Relaxed crystal structures

Ba5O4(OH)2 (P-3m1), relaxed in HSE06+D3:
{"group": "P-3m1", "cell": {"a": 3.915, "c": 17.999}, "sites": [["Ba", "1a", 0, 0, 0], ["Ba", "2d", "1/3", "2/3", 0.1732], ["Ba", "2d", "1/3", "2/3", 0.6522], ["O", "2c", 0, 0, 0.2602], ["O", "2d", "1/3", "2/3", 0.4225], ["O", "2d", "1/3", "2/3", 0.9134], ["H", "2d", "1/3", "2/3", 0.4756]]}

BaZrO3 (Pm-3m), relaxed in HSE06+D3:
{"group": "Pm-3m", "cell": {"a": 4.16}, "sites": [["Ba", "1a", 0, 0, 0], ["Zr", "1b", 0.5, 0.5, 0.5], ["O", "3c", 0, 0.5, 0.5]]}

Ba2ZrO4 (I4/mmm), relaxed in HSE06+D3:
{"group": "I4/mmm", "cell": {"a": 4.147, "c": 13.286}, "sites": [["Ba", "4e", 0, 0, 0.3521], ["Zr", "2a", 0, 0, 0], ["O", "4c", 0, 0.5, 0], ["O", "4e", 0, 0, 0.1581]]}

BaSrO2 (R-3m), relaxed in HSE06+D3:
{"group": "R-3m", "cell": {"a": 3.722, "c": 18.357}, "sites": [["Ba", "3a", 0, 0, 0], ["Sr", "3b", 0, 0, 0.5], ["O", "6c", 0, 0, 0.2448]]}

BaHgBO3 (C2/m), relaxed in HSE06+D3:
{"group": "C2/m", "cell": {"a": 9.176, "b": 5.451, "c": 8.618, "beta": 104.7}, "sites": [["Ba", "4i", 0.8106, 0, 0.3939], ["Hg", "4i", 0.0961, 0, 0.1356], ["B", "4i", 0.4604, 0, 0.323], ["O", "4i", 0.3072, 0, 0.3198], ["O", "8j", 0.5355, 0.2187, 0.3326]]}

BaHgBO3 (C2/m), relaxed in r2SCAN+rVV10:
{"group": "C2/m", "cell": {"a": 9.229, "b": 5.485, "c": 8.637, "beta": 105.04}, "sites": [["Ba", "4i", 0.8095, 0, 0.3937], ["Hg", "4i", 0.0949, 0, 0.1369], ["B", "4i", 0.4591, 0, 0.3237], ["O", "4i", 0.3066, 0, 0.3238], ["O", "8j", 0.5338, 0.2185, 0.3326]]}

BaCdBO3 (R-3m), relaxed in HSE06+D3:
{"group": "R-3m", "cell": {"a": 5.363, "c": 25.363}, "sites": [["Cd", "6c", 0, 0, 0.0514], ["Ba", "6c", 0, 0, 0.2019], ["B", "6c", 0, 0, 0.4413], ["O", "18h", 0.185, 0.815, 0.1096]]}

Ba2AuBO3 (P-3m1), relaxed in r2SCAN+rVV10:
{"group": "P-3m1", "cell": {"a": 5.476, "c": 11.044}, "sites": [["Ba", "2d", "1/3", "2/3", 0.0741], ["Ba", "2d", "1/3", "2/3", 0.7022], ["Au", "2d", "1/3", "2/3", 0.4011], ["B", "2c", 0, 0, 0.1317], ["O", "6i", 0.8541, 0.1459, 0.131]]}

BaScO2F (P4/mmm), relaxed in HSE06+D3:
{"group": "P4/mmm", "cell": {"a": 4.123, "c": 4.116}, "sites": [["Ba", "1d", 0.5, 0.5, 0.5], ["Sc", "1a", 0, 0, 0], ["O", "2f", 0, 0.5, 0], ["F", "1b", 0, 0, 0.5]]}

BaTiO3 (R3m), relaxed in HSE06+D3:
{"group": "R3m", "cell": {"a": 5.594, "c": 6.875}, "sites": [["Ba", "3a", 0, 0, 0], ["Ti", "3a", 0, 0, 0.4888], ["O", "9b", 0.1644, 0.3288, 0.3458]]}

Ba3Hg3Si2O8 (C2/m), relaxed in r2SCAN+rVV10:
{"group": "C2/m", "cell": {"a": 9.601, "b": 5.774, "c": 12.279, "beta": 101.38}, "sites": [["Hg", "2a", 0, 0, 0], ["Hg", "4i", 0.9039, 0, 0.1843], ["Ba", "2c", 0, 0, 0.5], ["Ba", "4i", 0.2776, 0, 0.303], ["Si", "4i", 0.6295, 0, 0.3622], ["O", "4i", 0.7779, 0, 0.313], ["O", "4i", 0.6755, 0, 0.4962], ["O", "8j", 0.5381, 0.2323, 0.3193]]}

BaSrCaO3 (P3m1), relaxed in r2SCAN+rVV10:
{"group": "P3m1", "cell": {"a": 3.623, "c": 8.998}, "sites": [["Ba", "1a", 0, 0, 0], ["O", "1b", "1/3", "2/3", 0.188], ["Sr", "1c", "2/3", "1/3", 0.353], ["O", "1a", 0, 0, 0.5177], ["Ca", "1b", "1/3", "2/3", 0.6653], ["O", "1c", "2/3", "1/3", 0.8119]]}

BaZnBO3 (R-3m), relaxed in HSE06+D3:
{"group": "R-3m", "cell": {"a": 5.307, "c": 23.032}, "sites": [["Zn", "6c", 0, 0, 0.0508], ["Ba", "6c", 0, 0, 0.2085], ["B", "6c", 0, 0, 0.4344], ["O", "18h", 0.1833, 0.8167, 0.1031]]}
